Relaxed structures: P4/mmm TiAl(110) on I-42d CuAlTe2(110)

6 cells of TiAl(110) on 2 of CuAlTe2(110), with [001] along [1-10]; the film is strained by +4.8% and +0.5% in the plane and −2.3% along its normal. The learned potential PET-MAD placed the film on the substrate, for up to three pairs of terminations. DFT then relaxed up to 6 Å on each side of the interface, with the rest of the substrate held and the rest of the film rigid, and the same atoms of each slab alone.

The interface (54 Al, 18 Cu, 36 Te and 36 Ti atoms), relaxed in r2SCAN+rVV10:
144
Lattice="4.9333 6.9338 0 -9.7455 6.9338 0 0 0 43.2" pbc="T T F"
Te -0.092 2.566 7.094
Te -2.498 9.5 7.094
Te -4.996 6.087 7.436
Te 2.344 6.087 7.436
Cu -0.404 0.307 8.135
Cu -2.81 7.241 8.135
Al 1.873 3.648 8.227
Al -0.533 10.582 8.227
Cu -0.842 3.397 9.387
Cu -3.248 10.33 9.387
Te -3.499 2.682 9.625
Te -1.187 5.999 9.608
Al -6.095 7.007 9.6
Al 1.245 7.007 9.6
Te -5.905 9.616 9.625
Te -3.593 12.933 9.608
Te 0.058 2.599 11.687
Cu -4.847 3.472 11.669
Al -2.417 6.899 11.73
Te -2.348 9.533 11.687
Cu -7.253 10.406 11.669
Al -4.823 13.833 11.73
Te -4.896 6.05 11.758
Te 2.444 6.05 11.758
Al -1.203 3.467 13.846
Cu -6.076 6.934 13.846
Cu 1.264 6.934 13.846
Te -6.083 9.503 13.809
Te 1.257 9.503 13.809
Al -3.609 10.401 13.846
Te -8.505 6.098 13.884
Te -1.166 6.098 13.884
Te -4.836 6.098 15.936
Te 2.504 6.098 15.936
Cu 0 0 15.974
Te -0.007 2.569 16.012
Al -4.873 3.467 15.974
Al 2.467 3.467 15.974
Cu -2.406 6.934 15.974
Te -2.413 9.503 16.012
Te -3.633 2.631 18.139
Cu -1.203 3.467 18.101
Te -1.21 6.036 18.063
Al -6.076 6.934 18.101
Al 1.264 6.934 18.101
Te -6.039 9.565 18.139
Cu -3.609 10.401 18.101
Te -3.616 12.97 18.063
Te 0.056 2.658 20.164
Cu 2.434 3.55 20.152
Te -4.877 5.99 20.237
Al -2.405 6.919 20.241
Te -2.376 9.539 20.163
Cu 0.039 10.372 20.208
Te 2.477 6.094 20.285
Al -9.71 6.949 20.267
Cu -6.133 6.948 22.232
Te -6.184 9.506 22.215
Te -3.673 2.666 22.317
Al -1.224 3.523 22.292
Cu 1.268 7.019 22.346
Al -3.688 10.311 22.297
Te -1.151 6.192 22.451
Te -3.62 12.957 22.473
Te -4.438 6.791 24.334
Te -0.345 2.062 24.361
Te 2.003 5.556 24.446
Te -1.98 10.238 24.36
Al -3.879 4.049 24.626
Al -7.128 9.212 24.709
Cu -1.61 7.571 24.815
Cu -4.856 12.799 24.903
Ti 0.78 3.655 26.43
Ti 3.2 7.102 26.445
Al -2.187 3.035 26.518
Ti -2.68 5.813 26.494
Al 0.197 6.52 26.451
Al -8.482 7.474 26.53
Ti -0.176 9.372 26.529
Al -6.023 11.004 26.5
Ti -5.725 8.044 26.565
Ti -3.222 11.538 26.565
Al -5.429 5.247 26.742
Al -2.946 8.706 26.7
Al -0.488 1.826 28.358
Ti -0.868 4.728 28.394
Al 1.97 5.304 28.362
Ti 1.55 8.147 28.412
Ti -4.941 12.782 28.436
Al -3.753 4.099 28.492
Al -7.027 6.426 28.5
Al -1.294 7.558 28.494
Ti -7.398 9.351 28.453
Al -4.556 9.9 28.471
Ti -4.135 6.994 28.579
Ti -1.706 10.415 28.569
Al -2.111 2.946 30.355
Ti 0.719 3.543 30.38
Al -5.381 5.265 30.41
Ti -2.494 5.817 30.442
Al 0.354 6.419 30.369
Ti 3.187 7.012 30.377
Al -8.652 7.603 30.367
Ti -5.802 8.182 30.423
Al -2.917 8.723 30.422
Ti -0.028 9.296 30.437
Al -6.184 11.071 30.371
Ti -3.334 11.645 30.426
Al -0.509 1.805 32.321
Al -3.758 4.116 32.321
Ti -0.9 4.694 32.316
Al 1.957 5.272 32.321
Al -7.006 6.427 32.321
Ti -4.149 7.006 32.316
Al -1.291 7.583 32.321
Ti 1.567 8.161 32.316
Ti -7.397 9.317 32.316
Al -4.54 9.894 32.321
Ti -1.682 10.473 32.316
Ti -4.93 12.784 32.316
Ti 0.724 3.536 34.234
Ti -2.525 5.847 34.234
Ti 3.19 7.003 34.234
Ti -5.773 8.158 34.234
Ti -0.058 9.314 34.234
Ti -3.307 11.625 34.234
Al -2.134 2.961 34.27
Al -5.383 5.272 34.27
Al 0.332 6.428 34.27
Al -8.631 7.584 34.27
Al -2.916 8.739 34.27
Al -6.165 11.05 34.27
Ti -0.902 4.693 36.139
Ti -4.151 7.004 36.139
Ti 1.565 8.16 36.139
Ti -7.399 9.315 36.139
Ti -1.684 10.471 36.139
Ti -4.932 12.782 36.139
Al -0.513 1.805 36.163
Al -3.762 4.116 36.163
Al 1.953 5.272 36.163
Al -7.01 6.427 36.163
Al -1.295 7.583 36.163
Al -4.544 9.894 36.163

The strained slab of P4/mmm TiAl(110) alone (36 Al and 36 Ti atoms), relaxed in r2SCAN+rVV10:
72
Lattice="4.9333 6.9338 0 -9.7455 6.9338 0 0 0 23.04" pbc="T T F"
Al -2.134 2.977 6.722
Ti 0.724 3.554 6.733
Al -5.382 5.288 6.722
Ti -2.525 5.866 6.733
Al 0.333 6.444 6.721
Ti 3.19 7.021 6.733
Al -8.631 7.599 6.722
Ti -5.773 8.177 6.733
Al -2.915 8.755 6.722
Ti -0.058 9.333 6.733
Al -6.164 11.066 6.722
Ti -3.306 11.644 6.733
Al -0.509 1.821 8.581
Al -3.757 4.132 8.581
Ti -0.899 4.71 8.643
Al 1.958 5.288 8.581
Al -7.006 6.443 8.581
Ti -4.148 7.021 8.643
Al -1.291 7.599 8.581
Ti 1.567 8.176 8.643
Ti -7.397 9.332 8.643
Al -4.539 9.91 8.581
Ti -1.681 10.488 8.643
Ti -4.93 12.799 8.643
Al -2.132 2.976 10.555
Ti 0.725 3.554 10.569
Al -5.381 5.287 10.555
Ti -2.523 5.865 10.568
Al 0.334 6.443 10.555
Ti 3.192 7.021 10.568
Al -8.629 7.599 10.555
Ti -5.772 8.177 10.568
Al -2.914 8.754 10.555
Ti -0.057 9.332 10.568
Al -6.163 11.066 10.554
Ti -3.305 11.643 10.568
Al -0.507 1.82 12.477
Al -3.756 4.131 12.477
Ti -0.898 4.709 12.473
Al 1.959 5.287 12.477
Al -7.004 6.442 12.477
Ti -4.147 7.021 12.473
Al -1.289 7.598 12.477
Ti 1.568 8.176 12.473
Ti -7.395 9.332 12.473
Al -4.538 9.909 12.477
Ti -1.68 10.488 12.473
Ti -4.929 12.799 12.473
Al -2.132 2.976 14.427
Ti 0.725 3.551 14.391
Al -5.381 5.287 14.427
Ti -2.523 5.862 14.391
Al 0.334 6.443 14.427
Ti 3.192 7.018 14.391
Al -8.629 7.598 14.427
Ti -5.771 8.173 14.391
Al -2.914 8.754 14.427
Ti -0.056 9.329 14.391
Al -6.163 11.065 14.427
Ti -3.305 11.64 14.391
Al -0.511 1.82 16.32
Al -3.76 4.131 16.32
Ti -0.9 4.708 16.295
Al 1.955 5.287 16.32
Al -7.008 6.442 16.32
Ti -4.149 7.019 16.295
Al -1.293 7.598 16.32
Ti 1.566 8.175 16.295
Ti -7.397 9.33 16.295
Al -4.542 9.909 16.32
Ti -1.682 10.486 16.295
Ti -4.931 12.797 16.295
